Relaxed structures from a DFT study of a single Rh adatom on Rh(111) with Sb in a quarter of its top layer

They can include metastable forms and reference structures, such as a clean host or a free molecule. Learned potentials proposed many of the starting structures, and made any amorphous part.

A clean slab (Rh60Sb4, net moment 4.8 μB), relaxed in r2SCAN+rVV10 with the first 32 atoms held:
64
Lattice="10.7147 0 0 5.3573 9.2792 0 0 0 22.1" pbc="T T F"
Rh 1.339 0.773 2
Rh 4.018 0.773 2
Rh 6.697 0.773 2
Rh 9.375 0.773 2
Rh 2.679 3.093 2
Rh 5.357 3.093 2
Rh 8.036 3.093 2
Rh 10.715 3.093 2
Rh 4.018 5.413 2
Rh 6.697 5.413 2
Rh 9.375 5.413 2
Rh 12.054 5.413 2
Rh 5.357 7.732 2
Rh 8.036 7.732 2
Rh 10.715 7.732 2
Rh 13.393 7.732 2
Rh 2.679 1.546 4.187
Rh 5.357 1.546 4.187
Rh 8.036 1.546 4.187
Rh 10.715 1.546 4.187
Rh 4.018 3.866 4.187
Rh 6.697 3.866 4.187
Rh 9.375 3.866 4.187
Rh 12.054 3.866 4.187
Rh 5.357 6.186 4.187
Rh 8.036 6.186 4.187
Rh 10.715 6.186 4.187
Rh 13.393 6.186 4.187
Rh 6.697 8.506 4.187
Rh 9.375 8.506 4.187
Rh 12.054 8.506 4.187
Rh 14.733 8.506 4.187
Rh 4.018 2.32 6.342
Rh 9.375 2.32 6.342
Rh 6.697 6.959 6.342
Rh 12.054 6.959 6.342
Rh 0.001 0 6.35
Rh 2.678 0 6.35
Rh 5.358 0 6.35
Rh 8.035 0 6.35
Rh 1.339 2.319 6.35
Rh 6.697 2.319 6.35
Rh 2.679 4.64 6.35
Rh 5.357 4.64 6.35
Rh 8.037 4.64 6.35
Rh 10.714 4.64 6.35
Rh 4.018 6.958 6.35
Rh 9.375 6.958 6.35
Rh 4.018 0.785 8.518
Rh 9.375 0.785 8.518
Rh 2.689 3.087 8.518
Rh 5.347 3.087 8.518
Rh 8.047 3.087 8.518
Rh 10.704 3.087 8.518
Rh 6.697 5.425 8.518
Rh 12.054 5.425 8.518
Rh 5.368 7.726 8.518
Rh 8.025 7.726 8.518
Rh 10.725 7.726 8.518
Rh 13.383 7.726 8.518
Sb 1.339 0.773 8.811
Sb 6.697 0.773 8.811
Sb 4.018 5.413 8.811
Sb 9.375 5.413 8.811

A clean slab (Rh60Sb4), relaxed in PBEsol with the first 32 atoms held:
64
Lattice="10.692 0 0 5.346 9.2596 0 0 0 22.0534" pbc="T T F"
Rh 1.336 0.771 1.996
Rh 4.009 0.771 1.996
Rh 6.683 0.771 1.996
Rh 9.355 0.771 1.996
Rh 2.673 3.086 1.996
Rh 5.346 3.086 1.996
Rh 8.019 3.086 1.996
Rh 10.692 3.086 1.996
Rh 4.009 5.401 1.996
Rh 6.683 5.401 1.996
Rh 9.355 5.401 1.996
Rh 12.028 5.401 1.996
Rh 5.346 7.716 1.996
Rh 8.019 7.716 1.996
Rh 10.692 7.716 1.996
Rh 13.365 7.716 1.996
Rh 2.673 1.543 4.178
Rh 5.346 1.543 4.178
Rh 8.019 1.543 4.178
Rh 10.692 1.543 4.178
Rh 4.009 3.858 4.178
Rh 6.683 3.858 4.178
Rh 9.355 3.858 4.178
Rh 12.028 3.858 4.178
Rh 5.346 6.173 4.178
Rh 8.019 6.173 4.178
Rh 10.692 6.173 4.178
Rh 13.365 6.173 4.178
Rh 6.683 8.488 4.178
Rh 9.355 8.488 4.178
Rh 12.028 8.488 4.178
Rh 14.701 8.488 4.178
Rh -0.001 -0.001 6.332
Rh 2.673 -0.001 6.332
Rh 5.346 -0.001 6.332
Rh 8.019 -0.001 6.332
Rh 1.336 2.315 6.332
Rh 4.009 2.315 6.332
Rh 6.683 2.315 6.332
Rh 9.355 2.315 6.332
Rh 2.673 4.629 6.332
Rh 5.346 4.629 6.332
Rh 8.018 4.629 6.332
Rh 10.692 4.629 6.332
Rh 4.009 6.945 6.332
Rh 6.683 6.944 6.332
Rh 9.356 6.945 6.332
Rh 12.028 6.944 6.332
Rh 4.009 0.783 8.495
Rh 9.355 0.783 8.495
Rh 2.683 3.08 8.495
Rh 5.336 3.08 8.495
Rh 8.029 3.08 8.495
Rh 10.682 3.08 8.495
Rh 6.683 5.413 8.495
Rh 12.028 5.413 8.495
Rh 5.356 7.71 8.495
Rh 8.009 7.71 8.495
Rh 10.702 7.71 8.495
Rh 13.355 7.71 8.495
Sb 1.336 0.771 8.792
Sb 6.683 0.771 8.792
Sb 4.009 5.401 8.792
Sb 9.355 5.401 8.792

A clean slab (Rh60Sb4), relaxed in RPBE with the first 32 atoms held:
64
Lattice="10.9002 0 0 5.4501 9.4399 0 0 0 22.4828" pbc="T T F"
Rh 1.363 0.786 2.035
Rh 4.088 0.786 2.035
Rh 6.813 0.786 2.035
Rh 9.538 0.786 2.035
Rh 2.725 3.146 2.035
Rh 5.45 3.146 2.035
Rh 8.175 3.146 2.035
Rh 10.9 3.146 2.035
Rh 4.088 5.506 2.035
Rh 6.813 5.506 2.035
Rh 9.538 5.506 2.035
Rh 12.263 5.506 2.035
Rh 5.45 7.866 2.035
Rh 8.175 7.866 2.035
Rh 10.9 7.866 2.035
Rh 13.625 7.866 2.035
Rh 2.725 1.573 4.26
Rh 5.45 1.573 4.26
Rh 8.175 1.573 4.26
Rh 10.9 1.573 4.26
Rh 4.088 3.933 4.26
Rh 6.813 3.933 4.26
Rh 9.538 3.933 4.26
Rh 12.263 3.933 4.26
Rh 5.45 6.293 4.26
Rh 8.175 6.293 4.26
Rh 10.9 6.293 4.26
Rh 13.625 6.293 4.26
Rh 6.813 8.653 4.26
Rh 9.538 8.653 4.26
Rh 12.263 8.653 4.26
Rh 14.988 8.653 4.26
Rh 4.088 2.36 6.449
Rh 9.538 2.36 6.449
Rh 6.813 7.08 6.449
Rh 12.263 7.08 6.449
Rh -0.001 -0.001 6.454
Rh 2.725 -0.001 6.454
Rh 5.45 -0.001 6.454
Rh 8.176 -0.001 6.454
Rh 1.363 2.36 6.454
Rh 6.813 2.36 6.454
Rh 2.725 4.719 6.454
Rh 5.45 4.719 6.454
Rh 8.175 4.719 6.454
Rh 10.901 4.719 6.454
Rh 4.088 7.08 6.454
Rh 9.538 7.08 6.454
Rh 4.088 0.799 8.661
Rh 9.538 0.799 8.661
Rh 2.736 3.14 8.661
Rh 5.439 3.14 8.661
Rh 8.186 3.14 8.661
Rh 10.889 3.14 8.661
Rh 6.813 5.519 8.661
Rh 12.263 5.519 8.661
Rh 5.461 7.86 8.661
Rh 8.164 7.86 8.661
Rh 10.911 7.86 8.661
Rh 13.615 7.86 8.661
Sb 1.363 0.786 8.95
Sb 6.813 0.786 8.95
Sb 4.088 5.506 8.95
Sb 9.538 5.506 8.95
